Relaxed surfaces of MnLiAl2 (Fm-3m)

Miller indices refer to the conventional cell with roughly a = 5.9 Å. A slab's termination, or an adsorbate's site, needn't be the most stable one. Unless it was free, the lattice is the bulk crystal's, which may come from another functional.

A (111) slab (12 Al, 6 Li and 6 Mn atoms, net moment 21.2 μB), relaxed in r2SCAN:
24
Lattice="4.3263 0 0 0 7.4933 0 0 0 24.8772" pbc="T T F"
Li 0 2.511 6.974
Al 2.163 1.164 8.095
Al 0 5.08 8.094
Mn 2.163 3.713 8.789
Mn 0 0.037 8.931
Al 2.163 6.235 9.615
Al 0 2.511 9.764
Li 2.163 1.221 10.717
Li 0 5.029 10.696
Al 2.163 3.749 11.512
Al 0 0.006 11.569
Mn 0 2.498 12.439
Mn 2.163 6.244 12.439
Al 0 4.989 13.308
Al 2.163 1.247 13.365
Li 2.163 3.774 14.16
Li 0 7.46 14.181
Al 0 2.485 15.113
Al 2.163 6.254 15.263
Mn 0 4.958 15.946
Mn 2.163 1.283 16.088
Al 2.163 3.832 16.782
Al 0 7.409 16.783
Li 0 2.484 17.903

A (111) slab (6 Al, 3 Li and 3 Mn atoms, net moment 10.6 μB), relaxed in r2SCAN with the first 4 atoms held:
12
Lattice="4.3263 0 0 -2.1631 3.7467 0 0 0 23.9941" pbc="T T F"
Al 0 0 10.672
Mn 0 2.498 11.555
Al 2.163 1.249 12.439
Li 0 0 13.322
Al 2.163 1.249 7.194
Mn 0 0 7.994
Al 0 2.498 8.74
Li 2.163 1.249 9.809
Al 0 2.498 14.274
Mn 2.163 1.249 15.147
Al 0 0 15.894
Li 0 2.498 17.042

A (110) slab (10 Al, 5 Li and 5 Mn atoms, net moment 17.8 μB), relaxed in r2SCAN:
20
Lattice="4.3263 0 0 0 6.1183 0 0 0 22.9326" pbc="T T F"
Li 0 3.059 6.248
Mn 0 0 7.029
Al 2.163 1.595 7.216
Al 2.163 4.523 7.216
Al 0 1.585 9.175
Al 0 4.534 9.175
Li 2.163 0 9.325
Mn 2.163 3.059 9.428
Mn 0 0 11.466
Al 2.163 1.49 11.466
Li 0 3.059 11.466
Al 2.163 4.629 11.466
Mn 2.163 3.059 13.505
Li 2.163 0 13.607
Al 0 1.585 13.758
Al 0 4.534 13.758
Al 2.163 1.595 15.717
Al 2.163 4.523 15.717
Mn 0 0 15.904
Li 0 3.059 16.685

A (331) slab (32 Al, 16 Li and 16 Mn atoms, net moment 56.3 μB), relaxed in r2SCAN:
64
Lattice="8.6526 0 0 2.1631 9.4289 0 0 0 25.509" pbc="T T F"
Li 4.328 3.083 7.028
Al 2.116 1.428 7.602
Al 6.541 1.433 7.603
Li 2.156 6.237 7.727
Li 6.498 6.233 7.712
Mn 4.331 0.002 7.758
Mn 2.162 9.324 7.804
Al 4.338 7.93 8.277
Al 8.643 7.919 8.274
Al 8.65 4.996 8.935
Al 4.331 5.086 8.958
Mn 2.207 3.505 9.205
Mn 6.448 3.503 9.217
Al 8.655 2.068 9.333
Al 4.326 1.961 9.569
Li 2.124 0.495 10.032
Li 6.53 0.498 10.03
Al 2.161 8.322 10.229
Al 6.494 8.373 10.196
Mn 4.342 6.984 10.757
Mn 8.64 6.963 10.754
Al 2.165 5.498 10.884
Al 6.49 5.482 10.914
Li 8.657 3.933 11.321
Li 4.324 3.971 11.338
Al 2.185 2.489 11.712
Al 6.47 2.495 11.721
Mn 8.653 1.001 11.983
Mn 4.327 0.958 12.067
Al 4.312 8.969 12.417
Al 8.668 8.975 12.414
Li 6.491 7.462 12.741
Li 2.162 7.425 12.768
Al 4.341 5.918 13.092
Al 8.637 5.912 13.095
Mn 2.162 4.501 13.442
Mn 6.489 4.458 13.526
Al 4.304 2.97 13.797
Al 8.672 2.964 13.788
Li 2.166 1.487 14.171
Li 6.485 1.526 14.188
Al 2.163 9.406 14.595
Al 6.487 9.39 14.625
Mn 4.31 7.904 14.752
Mn 8.665 7.925 14.755
Al 2.159 6.515 15.313
Al 6.492 6.565 15.28
Li 4.366 4.964 15.477
Li 8.612 4.961 15.479
Al 2.163 3.498 15.941
Al 6.487 3.391 16.176
Mn 4.282 1.954 16.304
Mn 8.694 1.956 16.292
Al 2.158 0.373 16.551
Al 6.492 0.462 16.574
Al 4.314 6.957 17.232
Al 8.662 6.969 17.235
Mn 6.49 5.564 17.705
Mn 2.159 5.457 17.751
Li 2.155 8.655 17.797
Li 6.497 8.651 17.782
Al 4.373 4.031 17.907
Al 8.601 4.026 17.906
Li 2.162 2.376 18.481

A (221) slab (20 Al, 10 Li and 10 Mn atoms, net moment 35.5 μB), relaxed in r2SCAN:
40
Lattice="4.3263 0 0 0 12.9788 0 0 0 24.4771" pbc="T T F"
Al 2.163 1.349 7.289
Li 2.163 6.558 7.473
Mn 0 12.863 7.611
Li 0 9.717 7.715
Al 0 4.897 8.154
Al 2.163 11.468 8.322
Mn 2.163 3.573 8.712
Al 0 2.144 8.968
Al 2.163 8.787 9.201
Mn 0 7.196 9.47
Li 2.163 0.695 9.85
Al 0 12.093 10.124
Al 2.163 5.771 10.153
Li 0 4.245 10.663
Mn 2.163 10.83 10.942
Al 0 9.372 10.971
Al 2.163 2.891 11.283
Mn 0 1.382 11.681
Li 2.163 8.001 11.765
Al 0 6.478 12.067
Al 2.163 0.012 12.41
Li 0 11.468 12.713
Mn 2.163 5.108 12.796
Al 0 3.598 13.194
Mn 0 8.638 13.535
Al 2.163 10.096 13.506
Li 2.163 2.245 13.814
Al 0 0.718 14.324
Al 2.163 7.375 14.353
Li 0 5.794 14.627
Mn 2.163 12.272 15.007
Al 0 10.681 15.276
Al 2.163 4.346 15.509
Mn 0 2.917 15.765
Al 0 8 16.155
Al 2.163 1.592 16.323
Li 2.163 9.751 16.762
Mn 2.163 6.605 16.866
Li 0 12.91 17.004
Al 0 5.141 17.188

A (100) slab (8 Al, 4 Li and 4 Mn atoms, net moment 14.2 μB), relaxed in r2SCAN with the first 8 atoms held:
16
Lattice="4.3263 0 0 0 4.3263 0 0 0 24.987" pbc="T T F"
Al 2.163 0 10.199
Al 0 2.163 10.199
Mn 0 0 11.729
Li 2.163 2.163 11.729
Al 2.163 0 13.258
Al 0 2.163 13.258
Li 0 0 14.788
Mn 2.163 2.163 14.788
Al 2.163 0 7.224
Al 0 2.163 7.224
Mn 2.163 2.163 8.623
Li 0 0 8.736
Al 2.163 0 16.349
Al 0 2.163 16.349
Mn 0 0 17.841
Li 2.163 2.163 18.132

A (210) slab (32 Al, 16 Li and 16 Mn atoms, net moment 57 μB), relaxed in r2SCAN:
64
Lattice="6.1183 0 0 0 13.6809 0 0 0 25.2247" pbc="T T F"
Li 3.059 13.137 6.647
Al 1.657 1.802 7.295
Al 4.461 1.802 7.295
Li 0 6.89 7.648
Mn 0 13.564 7.8
Mn 3.059 6.521 7.915
Al 1.443 4.501 8.208
Al 4.675 4.501 8.208
Li 3.059 9.415 8.174
Al 1.671 11.733 8.678
Al 4.447 11.733 8.678
Mn 0 9.68 9.063
Li 0 2.584 9.267
Mn 3.059 2.762 9.262
Al 1.627 0.604 9.815
Al 4.492 0.604 9.815
Al 1.593 7.665 9.815
Al 4.525 7.665 9.815
Mn 0 5.479 10.271
Li 3.059 5.394 10.37
Li 0 12.34 10.697
Mn 3.059 12.368 10.848
Al 1.617 10.233 11.106
Al 4.501 10.233 11.106
Al 1.5 3.432 11.253
Al 4.618 3.432 11.253
Mn 0 1.333 11.925
Li 3.059 1.366 11.902
Li 0 8.267 11.927
Mn 3.059 8.222 12.038
Al 1.523 6.109 12.419
Al 4.595 6.109 12.419
Al 1.536 13.044 12.806
Al 4.582 13.044 12.806
Mn 0 10.931 13.186
Li 0 4.107 13.323
Mn 3.059 4.139 13.3
Li 3.059 10.887 13.298
Al 1.559 2.04 13.972
Al 4.559 2.04 13.972
Al 1.442 8.921 14.119
Al 4.677 8.921 14.119
Mn 0 6.785 14.377
Li 3.059 6.813 14.527
Li 0 0.078 14.854
Mn 3.059 13.675 14.954
Al 1.433 4.869 15.41
Al 4.686 4.869 15.41
Al 1.466 11.488 15.409
Al 4.653 11.488 15.409
Mn 0 2.71 15.963
Li 3.059 2.888 15.957
Mn 3.059 9.474 16.161
Al 1.388 7.421 16.547
Al 4.73 7.421 16.547
Al 1.616 0.971 17.017
Al 4.502 0.971 17.017
Li 0 9.739 17.051
Mn 0 12.632 17.31
Mn 3.059 5.589 17.425
Li 3.059 12.263 17.577
Al 1.402 3.67 17.93
Al 4.716 3.67 17.93
Li 0 6.017 18.577
